Relaxed point defects in CaIn2Se4 (Cccm)

Each is one defect in a periodic cell, named by the atoms that it adds and removes. Nearby atoms may have rearranged, and its site needn't be the most stable one. Unless it was free, the lattice is the bulk crystal's, which may come from another functional.

In in place of one Se atom (Ca8In17Se31, charge +1), loosely relaxed in r2SCAN:
56
Lattice="6.7855 10.7259 0 6.7855 -10.7259 0 6.7855 0 -10.7747" pbc="T T T"
Se 15.275 1.892 -8.929
Se 11.868 -2.742 -8.778
Se 8.509 2.817 -8.774
Se 12.058 7.985 -8.756
Ca 6.898 -0.034 -8.132
Ca 10.167 5.453 -8.148
Ca 10.342 -5.2 -7.99
Ca 13.093 -0.07 -7.855
Se 11.818 -7.952 -7.402
Se 15.138 -2.614 -7.42
Se 11.825 2.691 -7.356
Se 8.573 -2.623 -7.34
Se 5.267 -0.701 -5.574
Se 8.672 -6.061 -5.485
In 6.791 -2.924 -5.463
Se 11.612 6.146 -5.478
In 10.109 8.362 -5.523
In 10.143 -8.282 -5.424
Se 8.175 0.783 -5.434
In 10.143 2.442 -5.355
In 6.712 3.008 -5.409
In 13.499 3.006 -5.369
Se 11.608 -4.58 -5.299
In 13.577 -2.93 -5.312
In 10.109 -2.362 -5.252
Se 14.964 0.782 -5.344
Se 8.673 4.665 -5.294
Se 12.056 -0.704 -5.202
Se 8.352 -2.609 -3.355
Se 5.038 2.694 -3.422
Se 11.818 2.771 -3.378
Se 8.573 8.099 -3.435
Ca 6.302 -0.066 -2.919
Ca 10.346 5.526 -2.789
Ca 10.167 -5.275 -2.628
Ca 13.683 -0.034 -2.646
Se 8.51 -7.91 -2.003
Se 5.08 -2.74 -1.998
Se 12.06 -2.742 -2.02
Se 8.489 1.895 -1.851
In 6.894 -7.633 -0.002
Se 4.847 -6.071 -0.003
Se 8.855 -4.364 -0.001
In 6.853 -2.677 -0.002
In 3.432 -2.502 0
In 10.49 -2.126 -0.001
Se 1.523 -0.814 -0.001
In 8.451 -0.281 -0.003
Se 5.135 0.617 -0.002
Se 12.311 0.787 -0.002
In 10.348 2.415 -0.003
In 3.356 2.466 -0.001
In 6.757 2.73 -0.002
Se 4.996 4.584 -0.002
Se 8.758 5.931 -0.001
In 6.849 7.633 0

In in place of one Se atom (Ca8In17Se31, charge +3), relaxed in r2SCAN:
56
Lattice="6.7855 10.7259 0 6.7855 -10.7259 0 6.7855 0 -10.7747" pbc="T T T"
In 13.256 -3.571 -10.769
Se 18.973 0.763 -10.773
In 17.194 2.586 -10.761
Se 15.351 2.197 -8.898
Se 11.843 -2.676 -8.797
Se 8.626 2.621 -8.793
Se 11.849 8.027 -8.801
Ca 6.857 0.004 -8.086
Ca 10.19 5.353 -8.034
Ca 10.274 -5.176 -7.935
Ca 13.195 -0.004 -7.748
Se 11.862 -7.931 -7.419
Se 15.119 -2.6 -7.444
Se 8.52 -2.611 -7.34
Se 11.854 2.705 -7.347
Se 5.234 -0.695 -5.577
Se 11.611 6.164 -5.462
In 10.077 8.363 -5.527
In 10.182 -8.293 -5.448
Se 8.704 -6.058 -5.441
In 6.774 -2.902 -5.433
Se 8.197 0.793 -5.404
Se 14.987 0.79 -5.375
In 6.74 3.029 -5.425
In 13.526 3.025 -5.357
Se 11.607 -4.56 -5.314
In 13.561 -2.906 -5.342
In 10.183 2.429 -5.33
Se 8.708 4.665 -5.336
In 10.077 -2.358 -5.249
Se 12.025 -0.696 -5.202
Se 5.07 2.71 -3.434
Se 11.866 2.787 -3.363
Se 8.523 8.111 -3.436
Se 8.333 -2.595 -3.333
Ca 6.407 0 -3.032
Ca 10.283 5.545 -2.839
Ca 10.188 -5.37 -2.743
Ca 13.642 0.005 -2.695
Se 8.63 -8.108 -1.989
Se 5.065 -2.678 -1.976
Se 11.846 -2.698 -1.975
Se 8.576 2.194 -1.871
In 6.998 -7.811 -0.005
Se 5.09 -6.03 -0.013
Se 8.789 -4.553 0.001
In 3.348 -2.435 -0.004
In 10.2 -2.314 0.001
Se 1.415 -0.802 -0.003
In 8.528 0.054 -0.003
Se 5.599 0.57 -0.005
In 3.51 2.306 -0.002
In 6.875 2.985 -0.003
Se 4.907 4.565 -0.002
Se 8.723 5.975 -0.001
In 6.737 7.663 -0.002

In in place of one Se atom (Ca8In17Se31, charge +5), relaxed in r2SCAN:
56
Lattice="6.7855 10.7259 0 6.7855 -10.7259 0 6.7855 0 -10.7747" pbc="T T T"
In 13.225 -3.698 -10.77
In 10.121 -2.517 -10.736
In 13.694 2.934 -10.686
In 13.801 -7.938 -10.613
Se 12.367 0.527 -10.635
In 10.299 2.198 -10.582
Se 11.69 4.477 -10.648
Se 11.942 -6.112 -10.501
Se 15.546 2.148 -9.017
Se 11.836 -2.758 -8.79
Se 11.864 7.954 -8.844
Se 8.612 2.449 -8.595
Ca 6.659 -0.133 -8.263
Ca 10.278 -5.363 -7.952
Ca 10.256 5.345 -8.025
Ca 13.383 0.038 -7.761
Se 15.118 -2.675 -7.476
Se 8.433 -2.715 -7.45
Se 11.88 -7.996 -7.326
Se 11.943 2.739 -7.259
In 6.671 -2.673 -5.563
In 10.213 -2.35 -5.642
Se 5.062 -0.575 -5.642
In 10.039 8.337 -5.553
Se 8.295 0.625 -5.539
In 10.163 -8.261 -5.377
In 13.57 -2.93 -5.371
In 6.7 3.091 -5.355
Se 11.68 6.218 -5.399
Se 8.729 -5.991 -5.274
Se 11.58 -4.563 -5.298
Se 12.085 -0.679 -5.286
Se 14.989 0.826 -5.289
In 10.307 2.36 -5.269
Se 8.777 4.541 -5.323
In 13.571 3.083 -5.243
Se 8.375 -1.155 -3.875
Se 8.502 8.091 -3.453
Se 5.087 2.737 -3.361
Se 11.855 2.805 -3.247
Ca 10.174 5.606 -2.854
Ca 5.747 -0.025 -2.801
Ca 13.657 -0.05 -2.657
Ca 10.373 -5.532 -2.589
Se 5.062 -2.778 -1.979
Se 11.794 -2.764 -2.032
Se 8.414 2.153 -1.972
Se 8.662 -8.183 -1.818
In 10.456 2.639 -0.43
Se 8.792 -4.577 -0.098
In 8.676 0.07 -0.104
Se 12.122 0.704 -0.09
Se 8.725 5.891 -0.071
In 6.719 7.561 -0.094
In 10.191 -2.35 -0.02
Se 1.39 -0.898 -0.041

In in place of one Se atom (Ca8In17Se31, charge -1), relaxed in r2SCAN:
56
Lattice="6.7855 10.7259 0 6.7855 -10.7259 0 6.7855 0 -10.7747" pbc="T T T"
Se 8.131 -0.846 -10.765
Se 14.959 -0.818 -10.772
In 13.554 2.885 -10.773
In 10.169 -2.39 -10.749
Se 12.074 0.717 -10.747
In 9.978 2.407 -10.33
Se 11.872 -2.756 -8.79
Se 15.28 2.615 -8.81
Se 11.876 8.086 -8.812
In 8.006 3.907 -8.559
Ca 6.601 -0.126 -8.213
Ca 10.245 -5.424 -8.142
Ca 13.585 -0.017 -8.137
Ca 10.641 5.527 -8.055
Se 11.91 -8.019 -7.365
Se 8.481 -2.69 -7.369
Se 15.316 -2.665 -7.37
Se 11.936 2.796 -7.38
Se 8.271 0.839 -5.71
Se 15.027 0.737 -5.459
In 10.206 -8.333 -5.383
Se 8.762 -6.085 -5.389
Se 11.646 -4.621 -5.402
In 13.612 -2.961 -5.416
In 6.838 -2.899 -5.363
In 10.171 -2.39 -5.388
Se 5.336 -0.69 -5.395
Se 12.133 -0.728 -5.431
In 10.219 2.49 -5.445
In 10.153 8.378 -5.353
In 6.782 3.006 -5.315
In 13.586 2.981 -5.348
Se 11.672 6.161 -5.312
Se 8.737 4.685 -5.167
Se 8.49 -2.58 -3.394
Se 5.09 2.634 -3.387
Se 11.859 2.655 -3.429
Se 8.465 8.091 -3.396
Ca 13.694 0.037 -2.717
Ca 10.208 -5.546 -2.63
Ca 6.712 -0.025 -2.601
Ca 10.238 5.326 -2.624
Se 11.828 -2.759 -2.063
Se 8.567 -8.177 -2.029
Se 5.067 -2.698 -1.965
Se 8.426 2.559 -2.01
Se 4.815 -6.198 -0.094
In 10.22 -2.341 -0.071
Se 11.922 0.522 -0.134
In 6.666 7.449 -0.083
In 6.816 -8.057 -0.012
Se 8.755 -4.688 -0.016
In 6.748 -3.077 0.001
In 10.129 2.347 -0.049
Se 5.081 4.789 -0.023
Se 8.802 6.043 -0.009

In in place of one Se atom (Ca8In17Se31, charge -3, atomic moments summing to 1 μB), loosely relaxed in r2SCAN:
56
Lattice="6.7855 10.7259 0 6.7855 -10.7259 0 6.7855 0 -10.7747" pbc="T T T"
Se 15.571 -4.59 -10.763
Se 8.18 -0.775 -10.754
In 13.639 -7.817 -10.582
In 10.089 2.424 -10.55
Se 11.882 -2.685 -8.812
Se 15.243 2.683 -8.839
Se 11.873 8.053 -8.799
In 8.447 2.741 -8.277
Ca 10.187 -5.463 -8.123
Ca 6.642 -0.047 -8.066
Ca 13.556 0.078 -8.128
Ca 10.319 5.443 -8.05
Se 11.574 -8.187 -7.489
Se 8.5 -2.697 -7.393
Se 15.283 -2.657 -7.375
Se 12.07 2.772 -7.433
In 6.83 2.959 -5.691
In 10.112 2.46 -5.609
Se 8.724 -6.086 -5.366
Se 11.618 -4.624 -5.434
In 6.84 -2.987 -5.38
In 13.614 -3.003 -5.395
In 10.147 -2.368 -5.399
Se 12.144 -0.754 -5.43
Se 5.352 -0.745 -5.364
Se 15.012 0.727 -5.371
Se 11.628 6.11 -5.353
In 10.156 8.343 -5.363
In 10.188 -8.344 -5.321
In 13.555 2.975 -5.326
Se 8.262 0.605 -5.223
Se 8.765 4.784 -5.173
Se 11.788 2.639 -3.487
Se 5.181 2.723 -3.499
Se 8.517 -2.735 -3.389
Se 8.465 8.119 -3.392
Ca 10.174 -5.505 -2.659
Ca 6.799 0.088 -2.688
Ca 13.579 0.12 -2.667
Ca 10.194 5.305 -2.664
Se 11.887 -2.685 -2.055
Se 8.475 -8.052 -1.986
Se 5.086 -2.678 -1.988
Se 8.475 2.684 -1.997
Se 4.805 -6.118 -0.07
In 10.248 -2.294 -0.061
Se 11.972 0.6 -0.09
Se 5.364 0.738 -0.076
Se 4.973 4.768 -0.07
In 6.783 -2.979 -0.017
In 3.401 -2.378 -0.004
Se 8.223 -0.728 -0.007
In 10.161 2.388 -0.024
In 6.773 2.972 -0.035
Se 8.748 6.095 -0.001
In 6.716 7.648 -0.047

In in place of one Se atom (Ca8In17Se31, charge +2, atomic moments summing to 0.6 μB), loosely relaxed in r2SCAN:
56
Lattice="6.7855 10.7259 0 6.7855 -10.7259 0 6.7855 0 -10.7747" pbc="T T T"
Se 15.292 1.959 -8.92
Se 11.886 -2.693 -8.789
Se 8.528 2.739 -8.783
Se 11.984 7.996 -8.772
Ca 6.892 -0.003 -8.121
Ca 10.172 5.389 -8.073
Ca 10.347 -5.197 -7.982
Ca 13.123 -0.014 -7.787
Se 11.832 -7.943 -7.413
Se 15.143 -2.605 -7.429
Se 8.568 -2.607 -7.343
Se 11.824 2.706 -7.343
Se 5.262 -0.695 -5.592
Se 8.688 -6.054 -5.474
In 6.799 -2.908 -5.454
Se 11.623 6.162 -5.463
In 10.107 8.368 -5.525
In 10.152 -8.287 -5.446
Se 8.176 0.793 -5.421
Se 14.962 0.793 -5.355
In 6.72 3.026 -5.42
In 13.505 3.025 -5.358
Se 11.621 -4.565 -5.314
In 13.584 -2.91 -5.324
In 10.107 -2.358 -5.251
In 10.152 2.439 -5.332
Se 8.688 4.672 -5.303
Se 12.049 -0.696 -5.185
Se 5.038 2.707 -3.435
Se 11.832 2.783 -3.364
Se 8.566 8.117 -3.435
Se 8.356 -2.605 -3.347
Ca 6.335 -0.013 -2.991
Ca 10.346 5.529 -2.796
Ca 10.173 -5.339 -2.704
Ca 13.678 -0.004 -2.656
Se 8.528 -7.987 -1.995
Se 5.097 -2.693 -1.989
Se 11.987 -2.731 -2.005
Se 8.506 1.96 -1.858
In 6.896 -7.706 -0.002
Se 4.898 -6.056 -0.002
Se 8.833 -4.468 -0.002
In 6.79 -2.928 -0.004
In 3.412 -2.466 0
In 10.389 -2.267 -0.003
Se 1.496 -0.794 0
In 8.408 -0.207 -0.003
Se 5.282 0.592 -0.002
Se 12.242 0.747 -0.001
In 3.39 2.395 -0.001
In 10.356 2.462 -0.001
In 6.791 2.805 -0.001
Se 4.955 4.565 -0.001
Se 8.755 5.964 0
In 6.824 7.663 0.001

In in place of one Se atom (Ca8In17Se31, charge +4, atomic moments summing to 0.6 μB), relaxed in r2SCAN:
56
Lattice="6.7855 10.7259 0 6.7855 -10.7259 0 6.7855 0 -10.7747" pbc="T T T"
In 10.121 -2.459 -10.766
In 13.782 -7.859 -10.732
Se 11.882 -6.072 -10.659
Se 12.373 0.542 -10.744
In 10.293 2.257 -10.715
In 13.675 2.949 -10.734
Se 11.699 4.519 -10.712
Se 15.415 2.132 -8.925
Se 11.854 -2.708 -8.817
Se 11.837 7.987 -8.826
Se 8.624 2.577 -8.729
Ca 6.793 -0.058 -8.147
Ca 10.268 -5.215 -7.953
Ca 10.208 5.341 -8.037
Ca 13.236 -0.01 -7.759
Se 15.108 -2.642 -7.476
Se 11.882 -7.974 -7.38
Se 8.491 -2.641 -7.372
Se 11.881 2.699 -7.305
Se 5.172 -0.654 -5.615
In 10.054 8.36 -5.561
In 6.727 -2.831 -5.475
Se 11.616 6.181 -5.459
In 10.177 -8.282 -5.428
Se 8.715 -6.031 -5.37
In 13.558 -2.914 -5.366
In 10.112 -2.35 -5.36
Se 8.228 0.772 -5.422
Se 14.995 0.8 -5.355
In 6.745 3.04 -5.405
Se 11.589 -4.557 -5.327
In 10.234 2.412 -5.285
In 13.547 3.042 -5.315
Se 8.736 4.631 -5.313
Se 12.044 -0.69 -5.215
Se 8.512 8.102 -3.463
Se 8.311 -2.194 -3.446
Se 5.079 2.728 -3.415
Se 11.881 2.811 -3.314
Ca 6.209 0.029 -2.98
Ca 10.278 5.554 -2.831
Ca 10.348 -5.477 -2.694
Ca 13.659 -0.022 -2.677
Se 11.84 -2.752 -1.999
Se 5.032 -2.692 -1.996
Se 8.643 -8.146 -1.934
Se 8.511 2.165 -1.911
Se 8.77 -4.566 -0.125
In 10.405 2.567 -0.118
In 6.448 -3.604 -0.041
In 10.196 -2.343 -0.026
Se 1.393 -0.84 -0.011
In 8.543 0.023 -0.046
Se 12.172 0.729 -0.035
Se 8.728 5.939 -0.021
In 6.73 7.609 -0.026

In in place of one Se atom (Ca8In17Se31, charge -2, atomic moments summing to 0.4 μB), relaxed in r2SCAN:
56
Lattice="6.7855 10.7259 0 6.7855 -10.7259 0 6.7855 0 -10.7747" pbc="T T T"
Se 15.571 -4.606 -10.758
In 13.567 -3.006 -10.764
In 10.181 -2.365 -10.761
Se 8.171 -0.774 -10.762
In 13.676 -7.838 -10.695
In 10.053 2.421 -10.663
Se 11.875 -2.686 -8.793
Se 15.267 2.676 -8.82
Se 11.876 8.053 -8.793
In 8.456 2.776 -8.369
Ca 13.556 0.05 -8.151
Ca 10.2 -5.42 -8.146
Ca 6.607 -0.071 -8.127
Ca 10.377 5.465 -8.109
Se 11.835 -8.084 -7.359
Se 8.46 -2.696 -7.364
Se 15.296 -2.66 -7.361
Se 11.928 2.746 -7.365
Se 15.013 0.719 -5.451
In 10.154 2.445 -5.46
Se 8.735 -6.078 -5.437
Se 11.64 -4.628 -5.424
In 6.82 -2.968 -5.358
In 13.595 -2.956 -5.405
In 10.158 -2.405 -5.404
Se 5.34 -0.741 -5.359
Se 12.11 -0.731 -5.431
In 6.8 2.958 -5.428
Se 11.626 6.122 -5.35
In 10.176 -8.327 -5.348
Se 8.245 0.705 -5.275
In 13.572 2.966 -5.338
In 10.145 8.351 -5.349
Se 8.71 4.691 -5.206
Se 8.504 -2.701 -3.396
Se 5.124 2.695 -3.435
Se 11.82 2.66 -3.446
Se 8.454 8.09 -3.393
Ca 10.156 -5.469 -2.671
Ca 13.595 0.09 -2.688
Ca 6.791 0.026 -2.636
Ca 10.189 5.337 -2.619
Se 8.477 -8.062 -2.164
Se 11.875 -2.691 -2.075
Se 5.087 -2.688 -1.962
Se 8.477 2.671 -2.002
Se 4.794 -6.122 -0.056
In 10.248 -2.295 -0.072
Se 11.955 0.585 -0.084
Se 5.387 0.74 -0.061
Se 5.007 4.771 -0.076
In 6.708 7.626 -0.069
Se 8.209 -0.75 -0.005
In 10.165 2.39 -0.031
In 6.789 2.963 -0.029
Se 8.76 6.1 0.001

In in place of one Se atom (Ca8In17Se31, charge -4, atomic moments summing to 0.4 μB), loosely relaxed in r2SCAN:
56
Lattice="6.7855 10.7259 0 6.7855 -10.7259 0 6.7855 0 -10.7747" pbc="T T T"
In 13.575 -2.965 -10.773
In 10.181 -2.393 -10.761
Se 15.559 6.065 -10.763
Se 15.583 -4.566 -10.74
Se 8.17 -0.799 -10.731
In 13.634 -7.882 -10.563
In 10.102 2.489 -10.541
Se 15.246 2.679 -8.866
Se 11.883 -2.683 -8.804
Se 11.876 8.055 -8.791
In 8.458 2.764 -8.263
Ca 10.177 -5.511 -8.128
Ca 13.567 0.114 -8.13
Ca 6.62 -0.095 -8.014
Ca 10.346 5.499 -7.999
Se 11.492 -8.281 -7.529
Se 12.214 2.866 -7.51
Se 8.473 -2.739 -7.376
Se 15.302 -2.617 -7.368
In 10.09 2.453 -5.761
In 6.825 3.016 -5.765
Se 11.592 -4.636 -5.476
Se 12.175 -0.786 -5.462
In 13.642 -3.084 -5.407
In 10.144 -2.344 -5.42
In 10.197 -8.357 -5.315
Se 8.724 -6.105 -5.344
In 6.841 -3 -5.307
Se 5.369 -0.725 -5.319
Se 15.01 0.723 -5.343
In 13.541 2.968 -5.311
Se 11.609 6.113 -5.309
In 10.143 8.384 -5.297
Se 8.197 0.583 -5.229
Se 8.771 4.863 -5.165
Se 11.732 2.602 -3.528
Se 5.195 2.755 -3.511
Se 8.579 -2.717 -3.355
Se 8.412 8.107 -3.348
Ca 10.175 -5.486 -2.68
Ca 6.775 0.133 -2.691
Ca 13.569 0.092 -2.686
Ca 10.213 5.261 -2.665
Se 11.891 -2.689 -2.066
Se 8.469 -8.055 -1.976
Se 5.086 -2.682 -1.97
Se 8.481 2.685 -2.013
Se 4.819 -6.146 -0.057
In 10.248 -2.255 -0.079
Se 11.986 0.556 -0.118
Se 5.359 0.764 -0.07
Se 4.97 4.809 -0.105
In 6.718 7.608 -0.061
Se 8.198 -0.699 -0.002
In 10.168 2.353 -0.026
In 6.773 3.002 -0.04

In in place of one Ca atom (Ca7In17Se32, charge +1), relaxed in r2SCAN:
56
Lattice="6.7855 10.7259 0 6.7855 -10.7259 0 6.7855 0 -10.7747" pbc="T T T"
Se 15.043 -0.69 -10.758
Se 12.126 0.809 -10.753
In 13.64 -7.64 -10.698
Se 11.636 -6.033 -10.728
Se 18.866 0.809 -10.661
In 10.157 2.458 -10.724
In 16.904 2.522 -10.714
In 13.579 3.046 -10.724
Se 11.635 4.718 -10.716
Se 11.839 -2.616 -8.859
Se 11.854 8.156 -8.856
Se 8.499 2.74 -8.741
Se 15.248 2.755 -8.733
Ca 10.022 -5.237 -8.111
In 5.419 0.004 -8.075
Ca 13.447 0 -8.081
Ca 10.025 5.238 -8.054
Se 15.249 -2.754 -7.432
Se 8.5 -2.737 -7.424
Se 11.852 -8.148 -7.305
Se 11.839 2.617 -7.307
In 6.857 -3.087 -5.465
Se 5.298 -0.81 -5.491
Se 8.704 -6.139 -5.351
Se 11.628 -4.715 -5.445
In 13.581 -3.052 -5.441
In 10.157 -2.454 -5.439
Se 12.132 -0.812 -5.409
Se 15.037 0.692 -5.403
In 13.528 2.92 -5.351
Se 11.632 6.039 -5.435
In 10.115 8.21 -5.446
In 10.162 -8.339 -5.255
Se 8.27 0.639 -5.277
In 10.209 2.304 -5.283
In 6.821 2.814 -5.306
Se 8.717 4.545 -5.336
Se 8.474 7.978 -3.453
Se 8.48 -2.729 -3.448
Se 5.102 2.637 -3.348
Se 11.907 2.615 -3.319
Ca 13.697 -0.043 -2.776
Ca 10.18 -5.363 -2.691
Ca 10.181 5.362 -2.694
Ca 6.913 0.039 -2.612
Se 5.123 -2.62 -2.069
Se 11.889 -2.636 -2.036
Se 8.477 -7.995 -1.939
Se 8.475 2.745 -1.932
In 10.162 -2.389 -0.131
In 3.423 -2.309 -0.109
Se 1.495 -0.633 -0.117
In 6.823 7.921 -0.079
Se 8.7 -4.589 -0.033
In 6.744 -2.917 -0.036
Se 8.71 6.18 -0.05
